Relaxed surfaces of MnFe6 (P-6m2)

Miller indices refer to the conventional cell with roughly a = 4.7 Å, c = 4.6 Å. A slab's termination, or an adsorbate's site, needn't be the most stable one. Unless it was free, the lattice is the bulk crystal's, which may come from another functional.

A (0001) slab (18 Fe and 3 Mn atoms, net moment 60 μB), relaxed in r2SCAN with the first 7 atoms held:
21
Lattice="4.6508 0 0 -2.3254 4.0277 0 0 0 27.0611" pbc="T T F"
Fe 2.325 1.343 11.781
Mn 0 2.685 11.781
Fe 0 0 12.922
Fe 2.325 0.001 14.101
Fe 1.163 2.013 14.101
Fe 3.487 2.013 14.101
Fe 0 0 15.28
Mn 0 2.685 7.214
Fe 2.325 1.343 7.409
Fe 0 0 8.152
Fe -1.158 2.016 9.477
Fe 1.158 2.016 9.477
Fe 0 4.023 9.477
Fe 0 0 10.619
Fe 2.325 1.343 16.41
Mn 0 2.685 16.42
Fe 0 0 17.585
Fe -1.162 2.014 18.772
Fe 1.162 2.014 18.772
Fe 0 4.027 18.772
Fe 0 0 19.929

A (11-20) slab (60 Fe and 10 Mn atoms, net moment 201.7 μB), relaxed in r2SCAN:
70
Lattice="8.0555 0 0 0 9.2817 0 0 0 25.9086" pbc="T T F"
Fe 1.664 0 7.213
Fe 6.437 0 7.175
Fe 3.986 4.641 8.023
Fe 4.009 0 8.126
Mn 5.427 2.28 8.298
Mn 5.427 7.002 8.298
Fe 0.038 3.444 8.41
Fe 0.038 5.838 8.41
Fe 2.632 2.22 8.462
Fe 2.632 7.062 8.462
Fe 8.047 1.201 8.661
Fe 8.047 8.08 8.661
Fe 2.051 4.641 9.301
Fe 6.019 4.641 9.29
Fe 2.056 0 9.501
Fe 5.981 0 9.462
Fe 4.037 3.469 10.476
Fe 4.037 5.813 10.476
Fe 6.705 2.334 10.632
Fe 0 4.641 10.574
Fe 6.705 6.948 10.632
Fe 4.029 1.185 10.65
Mn 1.338 2.324 10.691
Mn 1.338 6.958 10.691
Fe 4.029 8.097 10.65
Fe 8.049 0 10.776
Fe 2.034 4.641 11.709
Fe 6.023 4.641 11.702
Fe 6.015 0 11.84
Fe 2.033 0 11.867
Fe 8.045 3.462 12.882
Fe 4.029 4.641 12.88
Fe 8.045 5.82 12.882
Fe 4.029 0 13.028
Fe 8.045 1.179 13.027
Fe 2.691 2.32 12.954
Mn 5.368 2.32 12.954
Fe 2.691 6.961 12.954
Mn 5.368 6.961 12.954
Fe 8.045 8.103 13.027
Fe 2.033 4.641 14.041
Fe 6.015 4.641 14.069
Fe 2.034 0 14.199
Fe 6.023 0 14.207
Fe 8.049 4.641 15.132
Mn 1.338 2.317 15.218
Mn 1.338 6.965 15.218
Fe 0 0 15.334
Fe 6.705 2.307 15.277
Fe 4.029 3.456 15.259
Fe 4.029 5.826 15.259
Fe 6.705 6.975 15.277
Fe 4.037 1.172 15.433
Fe 4.037 8.109 15.433
Fe 2.056 4.641 16.408
Fe 5.981 4.641 16.447
Fe 2.051 0 16.607
Fe 6.019 0 16.619
Fe 8.047 3.44 17.248
Fe 8.047 5.842 17.248
Fe 2.632 2.421 17.446
Fe 2.632 6.861 17.446
Fe 0.038 1.197 17.499
Fe 0.038 8.085 17.499
Mn 5.427 2.361 17.611
Mn 5.427 6.921 17.611
Fe 4.009 4.641 17.782
Fe 3.986 0 17.885
Fe 1.664 4.641 18.696
Fe 6.437 4.641 18.733

A (10-11) slab (24 Fe and 4 Mn atoms, net moment 81.3 μB), relaxed in r2SCAN with the first 10 atoms held:
28
Lattice="4.6508 0 0 2.3254 6.1449 0 0 0 25.6997" pbc="T T F"
Fe 4.651 0.866 10.954
Fe 4.651 3.497 11.462
Fe 2.325 1.755 11.727
Fe 3.489 5.69 12.476
Fe 5.813 5.69 12.476
Fe 2.325 3.479 13.224
Mn 4.651 1.737 13.49
Fe 4.651 4.37 13.996
Fe 2.325 0.857 14.503
Fe 2.325 5.26 14.769
Fe 4.651 2.198 7.279
Mn 2.325 0.656 7.556
Fe 2.325 3.705 7.769
Fe 4.651 4.293 8.649
Fe 2.325 6.134 8.618
Fe 1.185 2.192 9.389
Fe 3.466 2.192 9.389
Fe 4.651 6.062 10.182
Mn 2.325 4.351 10.464
Fe 1.168 2.981 15.526
Fe 3.483 2.981 15.526
Fe 4.651 0.853 16.441
Mn 4.651 5.253 16.422
Fe 2.325 1.7 17.249
Fe 2.325 4.317 17.26
Fe 4.651 2.973 17.808
Fe 3.477 6.106 18.523
Fe 5.825 6.106 18.523

A (10-10) slab (18 Fe and 3 Mn atoms, net moment 60.7 μB), relaxed in r2SCAN with the first 7 atoms held:
21
Lattice="4.6408 0 0 0 4.6508 0 0 0 25.0206" pbc="T T F"
Mn 2.32 0 11.168
Fe 0 1.163 11.839
Fe 0 3.487 11.839
Fe 2.32 2.325 12.51
Fe 1.179 0 13.853
Fe 3.462 0 13.853
Fe 0 2.325 13.852
Mn 2.32 2.325 7.287
Fe 0 1.184 7.744
Fe 0 3.466 7.744
Fe 2.32 0 8.591
Fe 0 0 9.776
Fe 1.181 2.325 9.819
Fe 3.46 2.325 9.819
Mn 2.32 2.325 15.203
Fe 0 1.14 15.887
Fe 0 3.511 15.887
Fe 2.32 0 16.737
Fe 1.173 2.325 17.684
Fe 3.468 2.325 17.684
Fe 0 0 18.072

A (11-21) slab (60 Fe and 10 Mn atoms, net moment 204.1 μB), relaxed in r2SCAN with the first 26 atoms held:
70
Lattice="6.5702 0 0 -3.2639 12.7286 0 0 0 24.6751" pbc="T T F"
Fe 0.822 4.459 10.77
Fe -0.809 10.823 10.77
Fe 5.757 0.631 11.298
Fe 4.125 6.995 11.298
Fe 3.278 0.006 11.81
Fe 1.639 2.127 11.809
Fe 5.748 3.188 11.809
Mn 3.285 4.248 11.809
Fe 1.646 6.37 11.81
Fe 0.007 8.491 11.809
Fe 4.116 9.552 11.809
Mn 1.653 10.613 11.809
Fe -0.833 5.744 12.321
Fe -2.465 12.108 12.321
Fe 4.101 1.915 12.849
Fe 2.469 8.279 12.849
Fe 0.833 4.452 13.377
Fe -0.799 10.816 13.377
Fe 2.456 0.644 13.888
Mn -0.007 1.705 13.888
Fe 4.924 3.827 13.889
Fe 3.285 5.948 13.888
Fe 0.824 7.009 13.888
Mn -1.639 8.069 13.888
Fe 3.292 10.191 13.889
Fe 1.653 12.312 13.888
Fe -2.458 12.32 7.225
Fe 2.91 4.934 7.514
Fe 1.518 11.326 7.539
Fe 1.044 2.037 7.585
Fe -0.487 8.45 7.578
Mn 3.391 9.351 7.701
Fe 3.192 0.645 7.834
Mn 4.705 2.925 7.806
Fe 1.784 7.245 8.006
Fe 0.464 4.763 8.32
Fe -0.984 10.935 8.36
Fe 4.285 6.846 8.486
Fe 5.731 0.621 8.567
Fe 2.366 3.221 9.213
Fe 0.853 9.581 9.234
Fe -0.076 2.591 9.608
Fe 2.519 5.724 9.676
Fe -1.617 8.847 9.654
Fe 3.302 11.037 9.721
Fe 0.857 12.1 9.702
Mn 1.564 0.458 9.778
Fe 4.908 4.679 9.808
Mn 0.014 6.839 9.813
Fe 4.039 1.934 10.25
Fe 2.489 8.302 10.232
Fe 2.441 3.21 14.455
Fe 0.812 9.568 14.459
Fe -0.816 5.722 14.906
Fe -2.442 12.083 14.949
Fe 4.145 1.874 15.395
Fe 2.549 8.249 15.377
Fe -1.571 9.754 15.815
Fe -0.041 3.383 15.856
Mn 1.67 5.566 15.902
Mn 0.079 11.909 15.94
Fe 1.642 1.316 16.038
Fe -0.011 7.65 16.041
Fe 4.058 4.427 16.06
Fe 2.491 10.804 16.064
Fe 5.836 0.635 16.327
Fe 4.21 6.922 16.383
Fe 2.195 3.326 17.023
Fe 0.717 9.607 17.019
Fe -0.541 5.407 17.252

A (11-22) slab (42 Fe and 7 Mn atoms, net moment 142.9 μB), relaxed in r2SCAN:
49
Lattice="6.5702 0 0 0 8.0555 0 0 0 25.8044" pbc="T T F"
Fe 4.417 6.334 7.252
Fe 2.048 7.925 7.269
Fe 4.191 3.908 7.901
Mn 6.343 1.306 8.078
Fe 0.013 6.767 8.317
Fe 2.486 2.12 8.599
Fe 2.488 5.831 8.554
Fe 3.993 0.048 8.796
Fe 0.365 4.031 8.786
Fe 1.678 8.051 9.595
Fe 4.897 2.697 9.793
Mn 4.864 5.446 9.756
Fe 2.478 3.973 10.279
Fe 5.687 0.003 10.42
Fe 0.823 2.032 10.372
Fe 0.889 5.992 10.426
Mn 3.251 1.353 11.252
Fe 6.565 4.02 11.28
Fe 3.235 6.757 11.315
Fe 4.036 4.016 12.05
Fe 0.847 0.005 12.068
Fe 5.761 2.006 12.098
Fe 5.767 6.044 12.11
Fe 4.91 0 12.902
Fe 1.625 2.652 12.902
Mn 1.625 5.347 12.902
Fe 2.403 0.005 13.736
Fe 4.059 2.006 13.706
Fe 4.053 6.044 13.695
Fe 5.784 4.016 13.755
Fe 3.255 4.02 14.524
Fe 0.015 6.757 14.489
Mn 6.569 1.353 14.553
Fe 4.133 0.003 15.384
Fe 2.427 2.032 15.432
Fe 2.361 5.992 15.378
Fe 0.772 3.973 15.525
Fe 4.923 2.697 16.012
Mn 4.956 5.446 16.048
Fe 1.571 8.051 16.209
Fe 5.827 0.048 17.008
Fe 2.885 4.031 17.018
Fe 0.764 2.12 17.206
Fe 0.762 5.831 17.25
Fe 3.236 6.767 17.488
Mn 3.477 1.306 17.726
Fe 5.629 3.908 17.903
Fe 1.201 7.925 18.535
Fe 5.403 6.334 18.553

A (20-21) slab (36 Fe and 6 Mn atoms, net moment 122.2 μB), relaxed in r2SCAN with the first 14 atoms held:
42
Lattice="4.6508 0 0 2.3254 10.1179 0 0 0 24.4558" pbc="T T F"
Fe 2.325 1.572 10.835
Fe 4.651 5.317 10.996
Fe 4.651 2.654 11.303
Fe 3.489 7.713 11.305
Fe 5.813 7.713 11.305
Mn 2.325 10.109 11.612
Fe 2.325 3.735 11.774
Fe 2.325 5.83 12.682
Fe 4.651 9.574 12.844
Fe 1.163 1.852 13.152
Fe 3.487 1.852 13.152
Fe 4.651 6.912 13.151
Mn 4.651 4.248 13.459
Fe 2.325 7.993 13.621
Fe 4.651 2.792 7.376
Fe 2.325 4.317 7.435
Fe 2.325 7.049 7.53
Fe 3.501 9.422 7.591
Fe 5.801 9.422 7.591
Mn 2.325 1.6 8.038
Fe 4.651 5.198 8.157
Fe 4.651 7.391 8.977
Fe 4.651 1.054 9.192
Fe 1.179 3.462 9.437
Fe 3.472 3.462 9.437
Fe 2.325 8.52 9.419
Mn 2.325 5.827 9.764
Fe 4.651 9.589 9.909
Fe 2.325 10.105 14.543
Fe 2.325 3.72 14.793
Fe 3.477 6.111 15.019
Fe 5.825 6.111 15.019
Fe 2.325 1.067 15.106
Mn 4.651 8.551 15.177
Fe 4.651 2.179 15.494
Fe 2.325 7.979 16.24
Fe 4.651 4.406 16.352
Fe 1.132 0.027 16.897
Fe 3.518 0.027 16.897
Mn 2.325 2.65 17.14
Fe 2.325 5.431 17.06
Fe 4.651 6.864 17.094

A (21-31) slab (48 Fe and 8 Mn atoms, net moment 162.3 μB), relaxed in r2SCAN with the first 20 atoms held:
56
Lattice="6.5702 0 0 -1.6602 9.1472 0 0 0 25.851" pbc="T T F"
Fe 1.625 6.191 10.997
Fe 2.465 3.4 11.124
Fe -0.014 4.126 11.479
Fe 2.441 8.698 11.48
Fe 4.077 4.851 11.835
Mn 4.917 2.06 11.962
Fe 2.454 1.027 12.203
Fe 4.903 9.141 12.444
Fe -0.827 6.35 12.57
Fe 0.809 2.501 12.926
Fe 3.264 7.075 12.925
Fe 0.785 7.8 13.282
Mn 1.625 5.009 13.408
Fe 5.732 3.976 13.65
Fe 3.271 2.943 13.89
Fe 4.111 0.152 14.017
Fe 1.632 0.878 14.372
Fe 4.088 5.45 14.373
Fe 5.723 1.603 14.728
Mn 4.903 7.959 14.855
Fe 4.259 9.019 7.147
Fe 4.17 1.274 7.784
Mn 0.028 2.28 7.764
Fe 5.438 4.824 7.83
Fe 1.636 0.259 8.286
Fe 0.718 6.525 8.331
Fe 2.554 2.909 8.46
Fe 4.942 7.333 8.521
Fe 2.36 8.072 9.023
Mn 3.229 5.367 9.132
Fe 0.836 4.237 9.272
Fe 5.773 0.418 9.645
Fe 4.887 3.216 9.584
Fe 3.268 1.186 9.959
Fe -0.872 5.727 10.054
Fe 0.816 1.886 10.384
Mn -0.025 8.222 10.555
Fe 4.096 7.244 10.754
Fe 2.425 6.917 15.111
Fe -0.008 5.889 15.363
Fe 0.784 3.11 15.478
Fe 0.827 8.415 15.827
Fe 4.905 3.808 15.933
Fe 2.405 4.628 16.119
Mn 3.221 1.862 16.219
Fe 3.218 8.926 16.478
Fe 0.753 0.69 16.725
Fe 4.238 6.19 16.785
Fe 5.504 2.063 17.518
Fe 1.844 6.75 17.465
Fe -0.532 7.532 17.566
Fe 1.456 2.73 17.808
Mn -0.148 4.81 17.764
Fe 3.745 3.985 17.994
Fe 2.967 0.09 18.063
Fe 3.785 8.053 18.51

A (10-12) slab (36 Fe and 6 Mn atoms, net moment 120.9 μB), relaxed in r2SCAN with the first 16 atoms held:
42
Lattice="4.6508 0 0 0 9.2966 0 0 0 25.674" pbc="T T F"
Fe 0 8.128 10.491
Fe 2.325 2.317 11.161
Mn 0 5.802 11.832
Fe 1.162 0.571 12.167
Fe 3.489 0.571 12.167
Fe 0 2.905 12.183
Fe 2.325 7.535 12.151
Fe 2.325 4.638 12.502
Fe 0 8.124 13.172
Mn 2.325 2.312 13.843
Fe 0 4.045 14.161
Fe 1.163 6.378 14.178
Fe 3.487 6.378 14.178
Fe 2.325 8.712 14.194
Fe 0 1.148 14.513
Fe 2.325 4.634 15.182
Fe 2.325 0.416 7.215
Mn 0 3.357 7.91
Fe 1.191 7.622 8.047
Fe 3.46 7.622 8.047
Fe 2.325 5.022 8.13
Fe 0 0.488 8.165
Fe 2.325 2.353 8.71
Fe 0 5.864 9.123
Mn 2.325 9.277 9.817
Fe 0 1.694 10.13
Fe 2.325 6.43 10.097
Fe 1.154 4.087 10.163
Fe 3.496 4.087 10.163
Mn 0 8.131 15.864
Fe 2.325 0.504 16.243
Fe 1.165 2.851 16.159
Fe 3.486 2.851 16.159
Fe 0 5.251 16.259
Fe 2.325 6.966 16.487
Fe 0 1.098 17.246
Mn 2.325 4.675 17.782
Fe 0 6.525 18.123
Fe 2.325 1.878 18.222
Fe 0 3.419 18.242
Fe 1.184 8.631 18.27
Fe 3.467 8.631 18.27

A (30-31) slab (48 Fe and 8 Mn atoms, net moment 163.6 μB), relaxed in r2SCAN with the first 21 atoms held:
56
Lattice="4.6508 0 0 2.3254 14.4934 0 0 0 24.2803" pbc="T T F"
Fe 4.651 7.797 10.363
Fe 2.325 8.929 10.692
Fe 2.325 0.364 11.009
Fe 1.163 2.779 11.01
Fe 3.487 2.779 11.01
Mn 4.651 5.195 11.009
Fe 2.325 11.122 11.326
Fe 4.651 12.255 11.653
Fe 2.325 13.387 11.982
Fe 2.325 4.822 12.299
Fe 1.163 7.237 12.299
Fe 3.487 7.237 12.299
Mn 4.651 9.653 12.299
Fe 4.651 1.087 12.616
Fe 2.325 2.22 12.943
Fe 4.651 3.352 13.271
Fe 2.325 9.28 13.588
Fe 3.487 11.695 13.589
Fe 5.814 11.695 13.589
Mn 4.651 14.111 13.588
Fe 4.651 5.545 13.906
Fe 1.296 3.445 6.966
Fe 3.568 4.097 7.1
Fe 4.241 1.557 7.342
Mn 1.946 6.14 7.386
Fe 2.352 13.4 7.605
Fe 4.746 11.878 7.731
Fe 4.703 14.364 8.173
Fe 3.389 8.282 8.333
Fe 5.764 8.476 8.404
Fe 4.317 5.966 8.593
Mn 2.402 10.755 8.577
Fe 2.356 2.107 8.85
Fe 4.709 3.374 8.991
Fe 2.354 4.424 9.437
Mn 4.662 0.717 9.704
Fe 3.501 12.821 9.686
Fe 5.859 12.802 9.702
Fe 4.71 10.389 9.794
Fe 2.29 6.641 10.078
Fe 2.325 6.667 14.316
Fe 4.65 7.805 14.568
Mn 2.325 4.089 14.742
Fe 1.152 1.668 14.89
Fe 3.5 1.667 14.89
Fe 4.653 10.073 15.062
Fe 2.326 13.739 15.053
Fe 4.652 12.41 15.646
Fe 2.327 11.178 15.694
Fe 4.65 3.673 15.882
Mn 2.324 8.501 16.098
Fe 1.135 5.897 16.241
Fe 3.516 5.898 16.24
Fe 2.325 0.178 16.397
Fe 2.326 2.7 16.865
Fe 4.651 1.301 16.993

A (21-30) slab (42 Fe and 7 Mn atoms, net moment 142.6 μB), relaxed in r2SCAN with the first 17 atoms held:
49
Lattice="4.6408 0 0 0 12.3049 0 0 0 24.4296" pbc="T T F"
Fe 0 4.833 10.439
Fe 0 10.987 10.438
Fe 2.32 3.516 10.692
Fe 1.179 0.879 11.2
Fe 3.462 0.879 11.2
Fe 0 7.032 11.2
Mn 2.32 10.547 11.707
Fe 0 3.077 11.96
Fe 0 9.228 11.961
Fe 2.32 7.91 12.214
Fe 1.179 5.274 12.722
Fe 3.462 5.274 12.722
Fe 0 11.427 12.723
Mn 2.32 2.637 13.229
Fe 0 1.317 13.483
Fe 0 7.471 13.482
Fe 2.32 0 13.737
Fe 0 2.469 7.303
Fe 0 8.279 7.272
Mn 2.32 9.64 7.337
Fe 2.32 7.115 7.901
Fe 0 10.491 8.099
Fe 1.186 4.419 8.348
Fe 3.455 4.419 8.348
Mn 2.32 1.817 8.633
Fe 0 0.439 8.795
Fe 0 6.611 8.836
Fe 2.32 11.432 9.271
Fe 0 2.596 9.626
Fe 1.179 8.79 9.683
Fe 3.462 8.79 9.683
Mn 2.32 6.143 10.224
Fe 0 3.521 14.287
Fe 1.179 9.701 14.268
Fe 3.462 9.701 14.268
Mn 2.32 6.991 14.682
Fe 0 5.688 15.011
Fe 0 11.849 15.113
Fe 2.32 4.336 15.409
Fe 1.182 1.756 15.621
Fe 3.459 1.756 15.621
Fe 0 8.023 15.809
Mn 2.32 11.505 16.282
Fe 2.32 8.754 16.523
Fe 0 3.829 16.695
Fe 0 10.137 16.819
Fe 1.191 6.226 16.997
Fe 3.45 6.226 16.997
Fe 0 0.339 17.309

A (10-13) slab (48 Fe and 8 Mn atoms, net moment 161.4 μB), relaxed in r2SCAN with the first 21 atoms held:
56
Lattice="4.6508 0 0 2.3254 12.9437 0 0 0 25.73" pbc="T T F"
Fe 3.489 8.967 10.991
Fe 5.813 8.967 10.991
Fe 4.651 11.27 11.369
Mn 2.325 1.243 11.472
Fe 4.651 7.089 11.713
Fe 2.325 12.933 11.954
Fe 4.651 2.905 12.056
Fe 1.163 5.207 12.435
Fe 3.487 5.207 12.435
Fe 2.325 7.51 12.814
Mn 2.325 10.426 12.916
Fe 2.325 3.329 13.157
Fe 4.651 9.173 13.398
Fe 4.651 12.089 13.501
Fe 1.162 1.447 13.879
Fe 3.489 1.447 13.879
Fe 4.651 3.751 14.258
Mn 4.651 6.666 14.36
Fe 2.325 12.512 14.601
Fe 2.325 5.413 14.842
Fe 2.325 8.329 14.945
Mn 4.651 12.56 7.265
Fe 4.651 5.832 7.496
Fe 4.651 1.1 7.71
Fe 2.325 11.396 7.89
Fe 1.134 3.658 8.02
Fe 3.516 3.658 8.02
Fe 2.325 5.779 8.454
Mn 2.325 8.67 8.61
Fe 2.325 1.75 8.822
Fe 4.651 10.378 9.037
Fe 4.651 7.521 9.277
Fe 3.496 12.768 9.59
Fe 5.805 12.768 9.59
Fe 4.651 2.163 9.861
Mn 4.651 5.009 10.019
Fe 2.325 10.836 10.258
Fe 2.325 3.758 10.48
Fe 2.325 6.627 10.596
Fe 3.486 10.631 15.291
Fe 5.815 10.631 15.291
Fe 2.325 0.027 15.751
Mn 2.325 2.904 15.795
Fe 4.651 8.74 16.041
Fe 4.651 1.665 16.225
Fe 4.651 4.537 16.423
Fe 3.486 6.841 16.817
Fe 5.816 6.841 16.817
Fe 2.325 9.342 17.169
Mn 2.325 12.166 17.188
Fe 4.651 10.867 17.436
Fe 2.325 4.899 17.519
Fe 2.325 0.882 17.841
Fe 1.142 2.968 18.201
Fe 3.509 2.968 18.201
Fe 4.651 5.275 18.63
